Relaxed surfaces of GaIrV2O8 (C2/m)

Miller indices refer to the conventional cell with roughly a = 8.3 Å, b = 5.6 Å, c = 6.2 Å, beta = 90.1°. A slab's termination, or an adsorbate's site, needn't be the most stable one. Unless it was free, the lattice is the bulk crystal's, which may come from another functional.

A (112) slab (6 Ga, 6 Ir, 48 O and 12 V atoms), relaxed in r2SCAN+U with the first 24 atoms held:
72
Lattice="9.9886 0 0 1.1918 11.1125 0 0 0 21.2522" pbc="T T F"
O 3.349 7.635 8.592
O 8.343 7.635 8.592
O 2.208 10.719 8.604
O 7.202 10.719 8.604
O 4.409 5.035 8.773
O 9.403 5.035 8.773
O 0.248 2.313 8.935
O 5.242 2.313 8.935
V 5.525 10.178 9.002
V 10.52 10.178 9.002
Ir 1.882 1.29 9.376
Ir 6.876 1.29 9.376
Ga 4.975 6.846 9.376
Ga 9.969 6.846 9.376
V 4.425 3.515 9.749
V 9.419 3.515 9.749
O 3.516 0.267 9.816
O 8.511 0.267 9.816
O 5.542 8.658 9.978
O 10.536 8.658 9.978
O 2.748 2.974 10.147
O 7.742 2.974 10.147
O 1.607 6.058 10.159
O 6.602 6.058 10.159
O 1.903 0.939 5.847
O 6.896 0.938 5.846
O 3.822 3.504 5.846
O 8.813 3.504 5.843
O 3.282 6.208 6.332
O 8.278 6.208 6.332
O 2.359 8.905 6.349
O 7.354 8.905 6.349
V 2.446 2.572 6.43
V 7.438 2.571 6.428
O 1.249 3.7 6.77
O 6.241 3.698 6.767
Ir 4.733 4.957 6.802
Ir 9.726 4.955 6.803
Ga 3.041 10.523 6.837
Ga 8.035 10.523 6.837
V 2.452 7.375 7.205
V 7.447 7.375 7.204
O 4.742 10.02 7.529
O 9.737 10.02 7.528
O 0.813 6.679 7.575
O 5.807 6.68 7.574
O 2.987 2.018 7.917
O 7.98 2.018 7.915
O 0.777 0.562 10.835
O 5.771 0.562 10.834
O 5.208 3.673 11.222
O 10.202 3.673 11.223
O 4.143 7.012 11.177
O 9.137 7.011 11.176
V 2.503 6.317 11.547
V 7.497 6.317 11.547
Ga 1.915 3.169 11.914
Ga 6.909 3.169 11.914
Ir 5.217 8.736 11.949
Ir 10.21 8.735 11.949
O 3.709 9.995 11.981
O 8.702 9.995 11.981
V 1.318 0.007 12.321
V 6.313 0.008 12.321
O 2.596 4.788 12.403
O 7.59 4.788 12.403
O 1.672 7.483 12.42
O 6.667 7.484 12.42
O 1.859 1.641 12.904
O 6.856 1.641 12.904
O 1.136 10.185 12.906
O 6.13 10.187 12.906

A (112) slab with H2O added as an adsorbate (6 Ga, 2 H, 6 Ir, 49 O and 12 V atoms), relaxed in r2SCAN+U with the first 24 atoms held:
75
Lattice="9.9886 0 0 1.1918 11.1125 0 0 0 21.2522" pbc="T T F"
O 1.903 0.939 5.848
O 6.896 0.938 5.848
O 3.822 3.504 5.847
O 8.813 3.504 5.845
O 3.282 6.208 6.334
O 8.278 6.208 6.333
V 2.446 2.572 6.431
V 7.438 2.571 6.429
O 2.359 8.905 6.35
O 7.354 8.905 6.35
O 1.249 3.7 6.771
O 6.241 3.698 6.769
Ir 4.733 4.957 6.804
Ir 9.726 4.955 6.804
Ga 3.041 10.523 6.838
Ga 8.035 10.523 6.839
V 2.452 7.375 7.206
V 7.447 7.375 7.206
O 4.742 10.02 7.53
O 9.737 10.02 7.529
O 0.813 6.679 7.577
O 5.807 6.68 7.576
O 2.987 2.018 7.918
O 7.98 2.018 7.916
O 2.173 10.93 8.441
O 7.13 10.888 8.467
O 3.349 7.573 8.614
O 8.326 7.642 8.601
O 4.396 4.933 8.7
O 9.353 5.017 8.758
V 5.517 10.188 9.005
V 10.521 10.308 8.984
O 0.331 2.424 9.079
O 5.239 2.48 9.191
Ir 1.889 1.327 9.424
Ir 6.814 1.357 9.404
Ga 4.931 6.745 9.372
Ga 9.94 6.924 9.37
O 8.392 0.307 9.747
O 3.421 0.21 9.771
V 9.352 3.536 9.807
V 4.381 3.618 10.029
O 10.479 8.832 10.025
O 5.423 8.682 10.098
O 6.586 6.071 10.2
O 1.547 6.384 10.282
O 7.745 2.882 10.372
O 2.74 2.893 10.48
O 0.784 0.447 10.828
O 5.771 0.535 10.876
O 4.019 5.687 10.913
O 9.048 7.094 11.182
O 10.119 3.869 11.263
O 5.228 3.567 11.517
H 4.664 5.594 11.628
V 7.439 6.393 11.605
V 2.392 6.693 11.711
O 3.523 7.962 11.761
O 8.938 10.114 11.905
Ga 1.725 3.237 12.031
Ir 10.239 8.636 12.005
Ga 6.953 3.19 12.085
Ir 5.197 9.027 12.096
V 6.48 0.029 12.328
O 4.001 10.557 12.279
V 1.268 0.113 12.415
O 6.476 7.511 12.404
O 7.545 4.878 12.499
O 2.336 4.86 12.766
O 1.184 7.179 12.878
O 1.327 10.035 12.946
O 6.995 1.611 12.997
O 1.424 1.791 13.072
O 6.452 10.157 13.083
H 1.82 5.045 13.561

A (112) slab with H2O added as an adsorbate (6 Ga, 2 H, 6 Ir, 49 O and 12 V atoms), relaxed in r2SCAN+U with the first 24 atoms held:
75
Lattice="9.9886 0 0 1.1918 11.1125 0 0 0 21.2522" pbc="T T F"
O 1.903 0.939 5.848
O 6.896 0.938 5.848
O 3.822 3.504 5.847
O 8.813 3.504 5.845
O 3.282 6.208 6.334
O 8.278 6.208 6.333
V 2.446 2.572 6.431
V 7.438 2.571 6.429
O 2.359 8.905 6.35
O 7.354 8.905 6.35
O 1.249 3.7 6.771
O 6.241 3.698 6.769
Ir 4.733 4.957 6.804
Ir 9.726 4.955 6.804
Ga 3.041 10.523 6.838
Ga 8.035 10.523 6.839
V 2.452 7.375 7.206
V 7.447 7.375 7.206
O 4.742 10.02 7.53
O 9.737 10.02 7.529
O 0.813 6.679 7.577
O 5.807 6.68 7.576
O 2.987 2.018 7.918
O 7.98 2.018 7.916
O 2.132 10.898 8.419
O 7.14 10.898 8.422
O 3.343 7.619 8.597
O 8.347 7.622 8.589
O 4.34 4.992 8.751
O 9.353 4.979 8.783
O 5.294 2.383 8.985
V 10.519 10.24 8.992
V 5.525 10.258 8.991
O 0.257 2.406 9.074
Ir 1.825 1.31 9.382
Ir 6.844 1.308 9.397
Ga 9.976 6.84 9.365
Ga 4.975 6.862 9.366
O 3.359 0.219 9.769
O 8.371 0.204 9.789
V 4.339 3.473 9.759
V 9.318 3.495 9.886
O 5.557 8.734 10.005
O 10.589 8.712 10
O 1.628 6.069 10.213
O 6.601 6.116 10.18
O 2.727 2.837 10.365
O 7.708 2.836 10.433
O 0.696 0.466 10.775
O 5.675 0.451 10.758
O 5.157 3.748 11.185
O 4.151 7.02 11.181
O 9.155 7.04 11.163
O 10.163 3.744 11.321
V 2.527 6.319 11.588
V 7.515 6.358 11.552
Ga 1.841 3.191 12.01
Ir 5.201 8.744 11.968
Ir 10.205 8.736 11.956
O 3.684 10.003 12.005
O 8.669 9.957 11.978
Ga 6.718 3.236 12.15
V 2.452 11.108 12.301
V 7.449 11.081 12.278
O 7.629 4.836 12.398
O 1.694 7.503 12.431
O 2.647 4.775 12.489
O 6.662 7.492 12.46
O 1.726 1.618 12.931
O 6.739 1.558 12.908
O 1.104 10.192 12.933
O 6.099 10.185 12.946
H 4.602 4.215 13.403
O 5.466 3.977 13.783
H 5.872 4.819 14.031

A (112) slab with H2O added as an adsorbate (6 Ga, 2 H, 6 Ir, 49 O and 12 V atoms), relaxed in r2SCAN+U with the first 24 atoms held:
75
Lattice="9.9886 0 0 1.1918 11.1125 0 0 0 21.2522" pbc="T T F"
O 1.903 0.939 5.848
O 6.896 0.938 5.848
O 3.822 3.504 5.847
O 8.813 3.504 5.845
O 3.282 6.208 6.334
O 8.278 6.208 6.333
V 2.446 2.572 6.431
V 7.438 2.571 6.429
O 2.359 8.905 6.35
O 7.354 8.905 6.35
O 1.249 3.7 6.771
O 6.241 3.698 6.769
Ir 4.733 4.957 6.804
Ir 9.726 4.955 6.804
Ga 3.041 10.523 6.838
Ga 8.035 10.523 6.839
V 2.452 7.375 7.206
V 7.447 7.375 7.206
O 4.742 10.02 7.53
O 9.737 10.02 7.529
O 0.813 6.679 7.577
O 5.807 6.68 7.576
O 2.987 2.018 7.918
O 7.98 2.018 7.916
O 2.123 10.904 8.415
O 7.12 10.908 8.402
O 3.34 7.624 8.6
O 8.334 7.63 8.598
O 4.353 4.996 8.764
O 9.333 4.994 8.768
O 0.282 2.427 9.023
O 5.288 2.417 9.024
V 10.511 10.24 8.995
V 5.515 10.253 9.005
Ir 1.822 1.315 9.374
Ir 6.826 1.302 9.374
Ga 4.979 6.896 9.363
Ga 9.936 6.86 9.372
O 3.332 0.197 9.793
O 8.337 0.19 9.776
V 4.348 3.504 9.819
V 9.336 3.503 9.835
O 10.562 8.713 10.018
O 5.583 8.755 10.014
O 1.554 6.077 10.204
O 6.579 6.106 10.202
O 2.725 2.845 10.366
O 7.723 2.83 10.374
O 5.655 0.447 10.722
O 0.643 0.497 10.751
O 4.091 6.989 11.169
O 9.094 7.038 11.197
O 5.138 3.748 11.28
O 10.139 3.728 11.295
V 2.452 6.319 11.578
V 7.455 6.337 11.599
O 3.57 9.955 11.936
Ga 1.818 3.18 12.002
Ga 6.799 3.178 12.003
Ir 5.056 8.663 12.006
Ir 10.153 8.743 11.969
O 8.613 9.95 12
V 2.396 11.11 12.269
V 7.391 11.09 12.266
O 2.525 4.807 12.474
O 7.524 4.799 12.452
O 1.684 7.525 12.479
O 6.563 7.452 12.483
O 6.028 10.233 12.831
O 1.7 1.604 12.917
O 6.638 1.615 12.913
O 11.044 10.214 12.936
H 3.365 8.145 13.81
O 4.319 8.315 13.932
H 4.721 7.505 14.274

A (112) slab with NH3 added as an adsorbate (6 Ga, 3 H, 6 Ir, 1 N, 48 O and 12 V atoms), relaxed in r2SCAN+U with the first 24 atoms held:
76
Lattice="9.9886 0 0 1.1918 11.1125 0 0 0 21.2522" pbc="T T F"
O 1.903 0.939 5.848
O 6.896 0.938 5.848
O 3.822 3.504 5.847
O 8.813 3.504 5.845
O 3.282 6.208 6.334
O 8.278 6.208 6.333
V 2.446 2.572 6.431
V 7.438 2.571 6.429
O 2.359 8.905 6.35
O 7.354 8.905 6.35
O 1.249 3.7 6.771
O 6.241 3.698 6.769
Ir 4.733 4.957 6.804
Ir 9.726 4.955 6.804
Ga 3.041 10.523 6.838
Ga 8.035 10.523 6.839
V 2.452 7.375 7.206
V 7.447 7.375 7.206
O 4.742 10.02 7.53
O 9.737 10.02 7.529
O 0.813 6.679 7.577
O 5.807 6.68 7.576
O 2.987 2.018 7.918
O 7.98 2.018 7.916
O 2.129 10.902 8.417
O 7.128 10.904 8.412
O 3.337 7.621 8.601
O 8.338 7.624 8.596
O 4.36 4.998 8.767
O 9.342 4.993 8.769
O 0.289 2.422 9.027
O 5.291 2.419 9.025
V 5.518 10.244 8.999
V 10.514 10.243 8.991
Ir 1.831 1.311 9.376
Ir 6.831 1.306 9.378
Ga 4.986 6.916 9.372
Ga 9.948 6.861 9.37
O 3.342 0.188 9.8
O 8.35 0.2 9.777
V 4.357 3.508 9.822
V 9.346 3.503 9.834
O 10.562 8.72 10.014
O 5.588 8.751 9.983
O 1.574 6.086 10.202
O 6.584 6.108 10.206
O 2.736 2.84 10.372
O 7.73 2.835 10.373
O 5.665 0.47 10.748
O 0.666 0.481 10.756
O 4.103 7.013 11.192
O 9.111 7.042 11.19
O 5.149 3.747 11.284
O 10.146 3.732 11.295
V 2.464 6.329 11.583
V 7.474 6.34 11.592
Ga 1.826 3.187 12.002
Ga 6.814 3.19 12.003
Ir 10.16 8.751 11.967
O 3.61 9.99 12.003
O 8.634 9.982 12.004
Ir 5.086 8.674 12.057
V 1.207 0.005 12.285
V 6.219 0.001 12.281
O 2.533 4.811 12.477
O 7.54 4.805 12.458
O 1.664 7.519 12.469
O 6.607 7.466 12.48
O 1.692 1.617 12.931
O 6.671 1.629 12.929
O 6.067 10.245 12.907
O 11.056 10.206 12.959
H 3.474 8.305 14.021
N 4.49 8.378 13.977
H 4.911 7.537 14.364
H 4.799 9.182 14.522

A (112) slab (6 Ga, 6 Ir, 48 O and 12 V atoms), relaxed in r2SCAN+U with the first 24 atoms held:
72
Lattice="9.9886 0 0 1.1918 11.1125 0 0 0 21.2522" pbc="T T F"
O 1.903 0.939 5.848
O 6.896 0.938 5.848
O 3.822 3.504 5.847
O 8.813 3.504 5.845
O 3.282 6.208 6.334
O 8.278 6.208 6.333
V 2.446 2.572 6.431
V 7.438 2.571 6.429
O 2.359 8.905 6.35
O 7.354 8.905 6.35
O 1.249 3.7 6.771
O 6.241 3.698 6.769
Ir 4.733 4.957 6.804
Ir 9.726 4.955 6.804
Ga 3.041 10.523 6.838
Ga 8.035 10.523 6.839
V 2.452 7.375 7.206
V 7.447 7.375 7.206
O 4.742 10.02 7.53
O 9.737 10.02 7.529
O 0.813 6.679 7.577
O 5.807 6.68 7.576
O 2.987 2.018 7.918
O 7.98 2.018 7.916
O 2.136 10.903 8.42
O 7.13 10.903 8.42
O 3.347 7.623 8.593
O 8.339 7.623 8.594
O 4.356 4.99 8.769
O 9.349 4.989 8.769
O 0.293 2.414 9.032
O 5.286 2.413 9.031
V 10.517 10.25 8.992
V 5.523 10.25 8.992
Ir 1.839 1.31 9.384
Ir 6.833 1.31 9.384
Ga 4.968 6.855 9.375
Ga 9.961 6.856 9.375
O 3.363 0.208 9.781
O 8.355 0.206 9.78
V 4.355 3.501 9.836
V 9.35 3.501 9.838
O 5.564 8.731 10.011
O 10.558 8.731 10.009
O 1.598 6.1 10.196
O 6.592 6.1 10.196
O 2.737 2.837 10.381
O 7.732 2.837 10.381
O 0.68 0.478 10.764
O 5.677 0.476 10.765
O 4.127 7.035 11.177
O 9.121 7.035 11.177
O 5.155 3.74 11.29
O 10.151 3.741 11.291
V 2.485 6.348 11.584
V 7.48 6.348 11.584
Ga 1.83 3.202 12.021
Ga 6.823 3.202 12.02
Ir 5.165 8.754 11.961
Ir 10.16 8.754 11.961
O 3.64 9.996 12.005
O 8.635 9.996 12.008
V 1.229 0.004 12.298
V 6.223 0.005 12.298
O 1.65 7.529 12.43
O 6.643 7.528 12.431
O 2.541 4.823 12.464
O 7.536 4.822 12.462
O 1.695 1.625 12.928
O 6.687 1.627 12.929
O 6.056 10.22 12.921
O 11.053 10.218 12.924
